Relaxed structures: amorphous Ge26Si19Se55

A learned potential made each cell by melting and quenching, and DFT then relaxed it at 0 K.

A cell of the glass, with its volume free (26 Ge, 55 Se and 19 Si atoms), relaxed in r2SCAN+rVV10:
100
Lattice="14.1108 0 0 0 14.1108 0 0 0 14.1108" pbc="T T T"
Se 12.59 9.626 0.013
Se 11.061 6.182 0.094
Ge 3.057 11.848 0.625
Se 3.725 1.31 0.673
Si 10.861 8.356 0.778
Se 2.539 9.511 0.793
Se 6.881 12.831 1.126
Se 7.713 5.325 1.154
Si 5.741 6.464 1.201
Si 1.626 0.584 1.351
Se 12.161 0.651 1.615
Ge 14.019 2.234 1.626
Se 4.086 5.038 1.845
Se 0.384 7.254 2.098
Si 13.189 9.175 2.182
Ge 9.087 13.38 2.543
Se 5.798 8.331 2.567
Ge 5.159 2.044 2.815
Se 11.132 8.655 3.04
Ge 2.243 10.057 3.13
Ge 3.534 12.228 3.118
Ge 5.634 13.6 3.061
Se 9.024 1.665 3.267
Se 14.098 10.938 3.263
Ge 1.952 14.054 3.639
Ge 3.44 6.456 3.717
Ge 14.005 3.054 4.019
Se 12.259 4.798 4.093
Si 13.956 6.308 4.121
Se 3.212 1.891 4.269
Se 1.563 4.841 4.58
Ge 7.797 4.814 4.602
Se 7.466 12.817 4.579
Si 6.212 7.875 4.799
Se 12.405 13.713 4.973
Si 8.056 0.893 5.124
Se 8.481 7.403 5.155
Ge 0.29 0.793 5.355
Se 5.344 5.844 5.431
Ge 1.924 8.965 5.496
Se 5.426 9.845 5.479
Se 6.327 2.25 5.629
Se 13.756 7.972 5.649
Se 2 11.291 6.252
Se 9.242 4.313 6.582
Ge 11.242 12.47 6.736
Se 9.523 0.717 6.886
Se 4.651 13.447 7.21
Si 8.683 6.335 7.288
Se 2.981 7.781 7.367
Se 8.457 10.374 7.354
Se 13.039 2.985 7.458
Se 2.618 3.243 7.495
Ge 0.821 1.565 7.751
Ge 5.732 1.383 7.878
Se 12.884 10.317 7.871
Ge 6.047 9.554 7.967
Ge 0.531 4.815 8.072
Si 1.003 10.868 8.214
Si 7.979 0.732 8.622
Se 6.786 6.303 8.552
Se 10.144 7.299 8.752
Ge 5.432 11.939 8.902
Se 11.864 13.567 8.892
Si 1.95 8.914 9.111
Ge 4.382 3.125 9.269
Si 8.775 10.696 9.545
Si 12.301 11.522 9.761
Ge 7.638 12.773 9.781
Ge 1.36 12.583 9.865
Se 8.661 2.335 10.122
Si 8.244 7.261 10.055
Se 0.223 7.778 10.126
Ge 0.92 0.893 10.206
Se 3.618 6.146 10.217
Se 0.389 4.167 10.519
Ge 3.615 11.778 10.572
Se 3.384 1.262 10.7
Se 3.545 9.377 10.698
Se 7.414 9.269 10.796
Se 10.642 10.375 10.811
Si 1.445 6.06 11.007
Se 13.897 11.473 11.346
Se 8.251 5.708 11.722
Se 11.676 0.545 11.911
Si 9.464 1.099 11.86
Se 8.181 13.265 12.112
Si 4.049 5.857 12.454
Ge 2.769 2.763 12.699
Se 5.034 3.854 12.734
Se 4.689 11.953 12.827
Ge 5.894 0.095 13.3
Se 1.909 6.054 13.257
Se 5.323 7.546 13.332
Se 9.393 2.402 13.736
Si 8.882 6.603 13.732
Si 11.63 1.778 13.839
Se 13.219 3.41 13.81
Se 1.086 13.04 13.997
Se 8.782 8.861 14.087

A cell of the glass, with its volume free (26 Ge, 55 Se and 19 Si atoms), relaxed in r2SCAN+rVV10:
100
Lattice="13.9469 0 0 0 13.9469 0 0 0 13.9469" pbc="T T T"
Se 12.949 1.662 0.316
Se 6.072 3.729 0.471
Se 0.21 5.034 0.524
Se 10.951 7.402 0.512
Se 1.438 12.251 0.518
Se 2.825 8.152 0.582
Si 12.547 8.915 0.759
Se 5.134 11.095 0.764
Si 8.31 3.858 1.042
Se 11.807 11.159 1.286
Ge 12.358 3.761 1.814
Si 4.433 9.187 1.776
Si 9.582 10.662 1.812
Si 3.203 11.796 1.779
Ge 1.155 0.173 2.218
Se 8.761 5.718 2.269
Se 6.223 7.941 2.276
Se 8.501 1.983 2.358
Se 13.807 8.595 2.586
Se 3.506 5.015 2.857
Se 8.587 12.399 2.862
Se 3.644 13.572 3.129
Se 2.974 10.051 3.391
Se 9.625 9.092 3.459
Si 5.319 6.264 3.559
Ge 12.465 10.387 3.73
Se 0.119 3.124 3.773
Se 13.785 12.763 3.936
Si 7.383 5.198 4.015
Si 7.731 2.906 4.321
Si 8.633 10.883 4.612
Se 11.475 5.778 4.763
Se 10.801 1.189 5.047
Si 2.863 5.591 4.97
Se 5.776 1.979 5.093
Ge 3.934 11.847 5.057
Si 13.314 4.563 5.344
Se 6.644 10.134 5.346
Se 4.405 7.186 5.442
Se 0.813 6.467 5.606
Ge 1.44 12.276 5.699
Si 9.469 2.722 5.929
Se 8.12 6.253 5.915
Ge 13.131 1.315 5.996
Se 9.938 11.884 6.134
Se 2.207 0.595 6.166
Se 2.865 3.77 6.332
Si 10.005 4.992 6.343
Ge 5.314 3.925 6.943
Ge 6.619 0.37 6.983
Se 11.239 8.725 7.11
Se 13.014 3.475 7.296
Se 13.781 11.548 7.42
Se 2.701 9.401 7.504
Ge 7.018 10.55 7.811
Se 8.326 2.135 7.912
Ge 1.508 5.359 8.051
Ge 9.624 10.357 8.061
Ge 5.028 1.829 8.344
Ge 2.844 0.765 8.421
Se 6.319 8.283 8.516
Se 4.847 11.977 8.49
Ge 12.81 13.676 8.534
Se 10.257 5.317 8.61
Se 3.748 6.054 8.868
Si 11.327 7.311 8.862
Si 4.11 8.287 8.947
Ge 1.202 10.346 9.224
Ge 10.667 12.393 9.299
Se 13.535 7.288 9.513
Ge 2.492 12.537 9.614
Ge 9.383 0.61 9.658
Ge 1.38 1.693 10.206
Si 5.836 12.57 10.436
Ge 12.671 9.508 10.526
Se 11.021 2.036 10.608
Ge 5.583 2.235 10.689
Se 6.706 4.327 10.708
Se 0.165 13.586 10.704
Se 10.402 8.137 10.812
Ge 7.243 0.487 10.981
Se 3.476 9.197 10.999
Se 7.059 10.723 11.034
Se 0.303 3.587 11.174
Ge 3.389 1.56 11.734
Se 3.839 12.975 11.728
Se 10.69 12.109 11.77
Ge 12.124 6.707 12.326
Se 3.486 5.273 12.432
Si 8.532 11.748 12.472
Si 5.764 5.099 12.607
Ge 4.091 7.555 12.595
Se 6.443 7.276 12.689
Se 13.774 8.747 12.751
Ge 10.501 1.529 13.007
Se 9.76 3.947 13.275
Se 7.595 13.689 13.265
Si 0.593 3.101 13.398
Se 2.675 2.183 13.921
Se 8.487 9.962 13.916

A cell of the glass, with its volume free (26 Ge, 55 Se and 19 Si atoms), relaxed in r2SCAN+rVV10:
100
Lattice="14.0583 0 0 0 14.0583 0 0 0 14.0583" pbc="T T T"
Ge 2.28 1.475 0.096
Se 8.154 2.324 0.231
Si 10.199 12.165 0.531
Se 11.586 10.368 0.592
Se 3.049 11.993 0.638
Se 4.188 3.746 0.943
Se 12.505 6.224 0.894
Se 5.474 8.97 0.983
Se 8.172 11.258 1.081
Si 6.882 7.153 1.236
Si 13.811 4.543 1.507
Se 9.079 7.713 1.519
Si 13.553 11.128 1.515
Se 10.955 14.049 1.52
Ge 10.696 4.604 1.766
Se 0.558 9.241 2.3
Se 12.552 2.986 2.502
Se 1.674 1.509 2.705
Si 2.76 3.517 2.753
Se 1.387 5.302 2.949
Se 5.495 0.328 3.077
Ge 6.335 2.921 3.092
Se 6.451 6.165 3.261
Se 13.434 12.376 3.434
Si 8.67 6.788 3.595
Se 10.164 5.245 4.187
Si 0.451 10.507 4.19
Ge 3.448 8.537 4.394
Ge 3.488 0.876 4.577
Se 4.118 3.433 4.578
Se 8.303 12.737 4.576
Si 6.795 0.366 4.986
Se 2.569 11.057 4.962
Se 11.314 0.562 5.074
Se 7.704 2.417 5.1
Se 8.81 8.453 5.146
Se 5.493 9.556 5.371
Se 13.38 9.182 5.668
Ge 13.575 4.643 6.242
Si 9.814 13.321 6.182
Se 0.43 2.113 6.262
Se 2.367 7.372 6.292
Si 6.921 8.053 6.348
Se 6.105 5.92 6.462
Se 5.433 13.868 6.724
Se 10.572 11.301 7.007
Ge 12.593 0.686 7.057
Ge 6.497 11.59 7.149
Se 11.033 7.48 7.497
Ge 2.371 10.965 7.477
Se 11.716 3.707 7.567
Ge 4.198 6.747 7.617
Si 0.079 10.173 7.578
Ge 13.458 12.526 7.825
Se 9.099 0.586 7.877
Se 1.762 13.226 8.03
Se 3.474 2.738 8.199
Si 1.231 2.754 8.364
Se 7.42 8.673 8.497
Ge 4.561 10.812 8.648
Se 0.72 4.994 8.656
Ge 10.653 5.469 8.723
Se 8.556 4.497 8.773
Ge 3.186 4.986 9.019
Ge 5.077 8.484 9.137
Ge 7.843 12.843 9.088
Ge 11.627 1.363 9.328
Se 13.97 8.833 9.409
Ge 10.201 11.731 9.394
Si 11.745 8.173 9.536
Se 12.331 12.855 10.023
Se 0.193 1.804 10.154
Se 7.061 0.614 10.496
Se 10.384 9.639 10.619
Se 11.618 6.244 10.785
Se 5.851 3.614 10.852
Ge 1.488 13.748 10.943
Ge 4.554 11.639 11.027
Ge 7.994 4.787 11.114
Ge 4.235 5.269 11.254
Se 3.426 1.279 11.415
Ge 5.337 7.484 11.39
Si 5.171 13.898 11.54
Se 6.824 10.797 11.572
Ge 7.718 7.143 11.978
Se 0.982 10.565 12.24
Se 9.534 13.126 12.532
Se 11.308 2.435 12.604
Si 3.219 10.62 12.815
Ge 9.482 4.213 13.211
Si 4.107 8.443 13.25
Si 7.414 12.239 13.237
Se 0.155 0.083 13.349
Ge 2.877 4.977 13.354
Se 0.789 3.672 13.543
Se 6.607 5.622 13.713
Si 9.98 1.166 13.826
Se 5.837 13.736 13.75
Se 2.248 7.217 13.88
Si 0.879 12.076 13.972

A cell of the glass, with its volume free (26 Ge, 55 Se and 19 Si atoms), relaxed in r2SCAN+rVV10:
100
Lattice="14.0038 0 0 0 14.0038 0 0 0 14.0038" pbc="T T T"
Se 12.716 10.991 0.044
Se 9.346 13.063 0.087
Se 5.593 12.472 0.177
Ge 1.618 0.19 0.258
Se 12.607 4.569 0.735
Se 6.119 8.672 0.909
Se 9.571 9.587 1.03
Ge 0.974 3.645 1.062
Se 9.078 6.093 1.168
Se 2.245 11.833 1.214
Se 7.007 1.599 1.269
Si 4.967 2.604 1.466
Ge 10.808 2.58 1.749
Se 12.31 0.522 1.758
Se 0.834 8.495 1.844
Si 0.276 10.664 1.774
Ge 3.152 6.148 1.927
Se 5.259 4.806 2.241
Ge 3.385 8.667 2.196
Si 9.541 7.879 2.468
Ge 11.291 12.223 2.515
Se 3.679 1.434 2.945
Se 1.297 5.175 3.067
Si 7.237 0.288 3.22
Se 7.316 12.044 3.221
Se 11.587 8.156 3.542
Se 13.43 11.614 3.614
Se 9.239 1.167 3.935
Se 7.83 7.903 4.119
Se 9.672 4.637 4.217
Si 5.416 1.001 4.486
Se 12.655 2.665 4.535
Si 10.15 13.109 4.501
Ge 4.627 4.371 4.808
Se 3.516 7.789 4.782
Ge 2.323 3.368 5.06
Ge 4.424 10.325 5.152
Si 9.088 6.517 5.397
Ge 1.111 8.388 5.53
Ge 8.448 11.584 5.464
Se 6.275 2.825 5.557
Si 11.328 4.131 5.681
Si 11.147 7.527 5.69
Se 1.934 10.828 5.662
Se 4.373 13.499 5.818
Se 0.814 13.985 6.16
Si 13.109 1.396 6.402
Se 12.639 5.913 6.376
Ge 4.896 6.34 6.382
Se 11.455 13.634 6.432
Ge 2.851 1.301 6.525
Se 7.62 13.486 6.962
Se 2.864 4.872 7.233
Se 11.192 9.245 7.189
Se 8.054 5.75 7.284
Se 4.852 10.264 7.612
Si 2.602 10.206 7.801
Ge 7.329 8.148 7.906
Si 9.579 13.844 7.949
Ge 10.92 3.467 7.963
Se 1.652 8.145 8.036
Se 13.199 2.676 8.263
Se 3.045 1.458 8.945
Se 9.45 1.901 8.983
Si 3.712 3.612 9
Ge 9.817 8.156 8.989
Ge 10.204 5.618 9.126
Se 1.948 11.671 9.348
Ge 12.494 13.128 9.297
Se 5.961 3.626 9.356
Ge 13.238 8.447 9.426
Se 10.165 12.215 9.398
Se 5.811 7.545 9.753
Ge 13.631 10.967 9.841
Si 6.494 5.546 10.507
Se 2.584 4.703 10.662
Se 8.693 5.18 10.976
Se 10.882 9.049 10.96
Se 12.161 5.384 11.101
Se 7.584 0.432 11.411
Ge 12.144 0.081 11.594
Se 7.373 10.613 11.849
Se 13.461 2.162 11.887
Se 0.316 8.051 11.885
Se 2.527 13.423 12.071
Ge 0.24 10.442 12.168
Ge 9.806 0.59 12.311
Se 3.741 9.632 12.425
Si 3.802 4.502 12.562
Ge 11.917 7.43 12.648
Si 12.014 3.702 12.695
Se 5.775 5.591 12.715
Si 2.335 11.334 12.896
Si 7.45 12.666 12.864
Se 9.901 2.891 13.248
Se 4.029 2.369 13.368
Si 5.707 10.302 13.418
Ge 8.298 7.948 13.618
Ge 13.227 13.503 13.733
Se 2.162 5.614 13.753

A cell of the glass, with its volume free (26 Ge, 55 Se and 19 Si atoms), relaxed in r2SCAN+rVV10:
100
Lattice="14.0922 0 0 0 14.0922 0 0 0 14.0922" pbc="T T T"
Si 10.45 3.664 0.094
Ge 7.334 0.735 0.169
Se 9.519 13.572 0.244
Ge 10.865 10.835 0.372
Se 14.017 13.513 0.364
Ge 6.518 7.206 0.604
Si 7.219 10.736 0.67
Se 1.919 4.653 0.767
Si 4.267 4.303 0.882
Se 5.475 9.319 1.034
Se 8.487 4.361 1.065
Ge 8.966 6.986 1.185
Se 6.093 12.684 1.192
Se 11.672 2.269 1.315
Si 1.977 2.397 1.33
Se 13.056 10.227 1.559
Se 4.213 2.242 1.834
Se 9.014 10.005 1.905
Se 1.611 7.872 2.092
Se 5.188 5.902 2.184
Si 0.611 13.721 2.574
Se 2.613 12.747 2.673
Se 12.091 6.703 2.862
Si 13.607 8.455 2.874
Se 0.76 1.886 3.176
Ge 9.121 3.888 3.557
Ge 6.868 12.317 3.648
Se 8.711 14.04 3.869
Se 13.304 12.793 4.03
Se 8.674 6.354 4.085
Se 6.809 3.267 4.254
Si 2.022 8.033 4.317
Se 5.169 14.075 4.602
Ge 1.458 11.819 4.738
Ge 13.248 3.895 4.839
Si 10.805 6.795 4.784
Se 3.9 9.292 4.81
Si 7.147 1.144 4.936
Se 0.036 8.928 5.04
Se 11.864 1.713 5.125
Se 2.309 5.928 5.208
Se 10.865 8.777 5.962
Ge 2.537 2.111 6.177
Se 11.469 5.174 6.277
Ge 6.792 8.206 6.299
Ge 10.048 2.972 6.435
Ge 1.677 13.772 6.378
Se 5.501 5.951 6.776
Ge 5.976 12.861 6.759
Se 0.398 3.254 7.034
Si 3.31 6.666 7.14
Si 3.575 9.03 7.088
Si 12.884 1.59 7.219
Se 7.294 0.922 7.287
Ge 5.583 2.832 7.475
Se 8.414 6.568 7.633
Se 1.849 10.298 7.818
Se 13.823 13.758 7.849
Se 13.63 6.786 7.872
Ge 3.716 13.446 7.863
Si 11.854 8.209 8.048
Se 5.557 9.578 8.045
Se 3.616 1.696 8.564
Se 11.182 2.241 8.557
Si 6.616 5.741 8.925
Se 2.671 5.471 8.959
Se 12.489 10.177 9.03
Si 9.899 7.495 9.152
Se 6.713 3.642 9.595
Ge 1.081 7.187 9.647
Se 8.908 9.462 9.652
Ge 2.169 9.324 10.028
Se 4.276 12.402 10.118
Se 9.804 5.78 10.639
Se 6.249 7.261 10.559
Si 10.805 10.301 10.655
Se 10.423 12.577 10.76
Se 0.445 12.562 11.042
Ge 4.421 9.907 11.071
Ge 11.982 4.299 11.275
Se 0.008 6.39 11.599
Si 2.606 12.771 11.659
Se 7.171 0.19 11.806
Ge 0.789 10.268 11.861
Se 13.996 2.316 12.123
Se 10.025 2.732 12.163
Ge 2.107 5.014 12.152
Si 8.746 12.784 12.352
Se 3.184 0.636 12.617
Ge 5.351 6.405 12.638
Se 7.781 10.675 12.554
Se 3.138 7.25 12.73
Ge 11.342 9.113 12.679
Se 5.165 4.033 12.883
Ge 9.984 7.063 12.876
Se 2.922 10.956 13.052
Ge 11.848 0.991 13.2
Ge 13.697 8.665 13.458
Si 1.166 1.168 13.593
Se 11.797 5.48 13.638

A cell of the glass, with its volume free (26 Ge, 55 Se and 19 Si atoms), relaxed in r2SCAN+rVV10:
100
Lattice="13.9247 0 0 0 13.9247 0 0 0 13.9247" pbc="T T T"
Se 6.837 5.789 0.075
Se 2.554 11.825 0.102
Ge 11.072 3.186 0.222
Ge 7.533 10.204 0.286
Se 12.664 9.759 0.671
Si 3.632 13.793 0.781
Se 13.029 0.135 1.074
Ge 8.853 2.473 1.107
Se 1.805 8.381 1.199
Ge 13.264 2.622 1.33
Ge 11.017 5.622 1.5
Se 13.48 5.896 1.452
Si 10.664 10.396 1.562
Se 5.668 13.585 1.831
Si 2.481 10.428 1.946
Se 4.27 3.919 2.004
Si 13.576 8.106 1.981
Ge 5.394 6.267 2.083
Se 9.392 0.405 2.33
Se 2.397 0.769 2.473
Se 9.225 8.974 2.597
Si 11.595 13.885 2.782
Se 4.556 10.19 2.898
Si 7.727 3.17 3.136
Se 7.67 5.514 3.251
Si 4.433 0.596 3.537
Ge 8.415 11.277 3.512
Se 11.154 11.671 3.493
Si 5.479 2.771 3.619
Se 1.287 11.256 3.691
Si 13.005 2.898 3.791
Se 12.788 8.442 4.094
Se 2.626 6.852 4.3
Se 1.231 3.32 4.519
Si 3.388 11.161 4.605
Se 12.499 0.825 4.71
Se 11.465 4.419 4.675
Ge 9.153 2.046 4.762
Ge 12.836 6.334 5.238
Se 6.1 7.887 5.219
Se 7.223 0.628 5.428
Si 6.805 5.712 5.411
Se 4.158 13.176 5.409
Se 5.217 4.026 5.596
Ge 1.164 5.435 5.602
Se 7.674 10.887 5.837
Si 3.915 7.788 5.9
Ge 8.984 13.036 6.291
Se 3.486 9.953 6.555
Ge 8.566 3.329 6.883
Se 11.066 10.302 6.856
Se 8.386 5.82 7.015
Ge 12.296 6.989 7.594
Ge 5.021 1.417 7.736
Se 3.985 6.396 7.726
Se 0.449 11.553 7.749
Se 0.586 1.489 7.83
Ge 8.864 9.471 7.754
Se 0.683 7.91 7.894
Ge 1.558 5.503 8.122
Se 10.317 2.255 8.216
Ge 7.823 13.257 8.522
Se 12.538 4.786 8.617
Si 12.279 11.104 8.554
Se 6.89 2.885 8.72
Si 0.055 13.485 8.922
Se 5.504 13.268 8.986
Ge 10.778 7.893 9.426
Se 5.358 9.758 9.449
Se 11.763 13.152 9.438
Si 8.58 1.44 9.453
Se 3.693 2.795 9.658
Si 1.693 1.837 9.818
Se 8.828 11.264 9.76
Ge 3.909 7.548 10.046
Ge 0.884 8.87 10.215
Se 12.317 9.627 10.356
Se 5.734 6.02 10.588
Ge 12.114 6.067 10.607
Se 1.419 13.669 10.745
Si 7.031 10.332 10.832
Ge 2.154 5.244 10.933
Se 0.501 3.287 11.191
Se 8.822 4.502 11.223
Si 9.018 2.238 11.616
Se 0.254 6.903 11.636
Ge 4.076 10.643 11.714
Se 8.008 8.611 12.029
Se 11.103 1.622 12.258
Si 6.125 7.246 12.423
Se 6.281 11.828 12.378
Ge 10.78 5.085 12.459
Se 3.824 1.066 12.815
Se 4.374 8.493 13.103
Se 7.527 1.57 13.243
Ge 4.99 3.634 13.366
Se 2.739 4.933 13.4
Ge 1.629 2.639 13.493
Se 10.365 7.113 13.61
Se 9.591 11.532 13.85
